Relaxed structures: In0.9375Al0.0625As0.875Sb0.125/In0.625Al0.375As0.8125Sb0.1875 on GaSb(001)

Each layer is strained to the substrate's lattice, and an alloy is one quasirandom cell.

A superlattice of the two layers (Al10As41In38Sb7), relaxed in r2SCAN:
96
Lattice="8.6394 0 0 0 8.6394 0 0 0 36.0496" pbc="T T T"
In 0.011 0.023 0.774
In 4.302 8.574 0.76
In 4.287 4.369 0.854
In 0.03 4.287 0.956
As 2.161 8.615 2.314
As 6.472 8.617 2.258
As 6.444 4.332 2.389
As 2.195 4.331 2.454
In 6.443 2.1 3.817
In 2.195 2.109 3.878
In 2.177 6.52 3.923
In 6.457 6.532 3.861
As 8.615 2.13 5.322
As 4.343 2.024 5.414
As 8.613 6.506 5.37
As 4.342 6.604 5.456
In 4.395 4.293 6.79
In 8.543 4.307 6.812
Al 4.331 0.019 6.876
In 8.636 0.011 6.903
As 2.283 0.035 8.299
As 6.364 0.024 8.302
Sb 2.162 4.306 8.42
As 6.457 4.296 8.406
In 6.38 6.515 9.837
In 6.458 2.122 9.924
In 2.281 6.619 9.938
In 2.181 2.041 10.021
As 4.349 2.129 11.512
As 8.612 2.089 11.481
As 4.361 6.516 11.527
Sb 8.62 6.545 11.486
In 8.628 4.225 13.016
In 4.341 4.311 12.995
In 4.352 0.016 13.082
In 8.61 0.091 13.194
As 2.17 4.292 14.493
As 2.197 0.037 14.624
As 6.48 4.293 14.557
As 6.444 0.04 14.69
In 2.183 6.431 16.026
In 2.191 2.223 16.116
In 6.463 6.445 16.094
In 6.455 2.212 16.187
As 0.03 6.46 17.537
As 0.031 2.197 17.645
As 4.296 6.363 17.617
As 4.293 2.299 17.708
In 4.24 8.628 19.019
Al 4.303 4.359 19.093
In 0.108 8.602 19.056
In 0.014 4.379 19.151
As 6.342 4.421 20.528
As 2.295 4.422 20.554
Sb 6.474 8.564 20.644
As 2.193 8.555 20.662
In 2.199 2.203 22.046
Al 2.303 6.452 21.992
In 6.445 2.295 22.103
Al 6.324 6.35 22.066
Sb 0.01 6.356 23.39
As 0.014 2.275 23.547
As 4.298 6.459 23.523
As 4.308 2.166 23.628
Al 4.318 0.002 24.883
Al 4.306 4.306 24.88
In 8.633 0.041 24.959
Al 0.012 4.251 24.984
As 2.195 4.284 26.201
As 6.444 4.284 26.206
As 2.3 0.025 26.316
As 6.332 0.026 26.321
In 2.292 6.426 27.719
In 6.337 6.438 27.74
In 2.217 2.209 27.839
In 6.418 2.195 27.863
As 0.014 2.187 29.324
Sb 0.007 6.482 29.262
As 4.302 6.342 29.407
As 4.303 2.287 29.455
In 4.25 8.625 30.783
In 0.102 0.074 30.884
Al 4.307 4.325 30.876
In 8.638 4.28 30.939
As 2.284 4.378 32.33
As 6.344 4.369 32.332
As 2.21 8.572 32.444
Sb 6.46 8.581 32.452
Al 2.275 6.437 33.734
Al 6.349 6.33 33.83
In 2.202 2.193 33.87
In 6.44 2.28 33.962
Sb 0.018 6.4 35.183
As 4.287 6.432 35.214
As 0.026 2.22 35.385
As 4.292 2.186 35.453
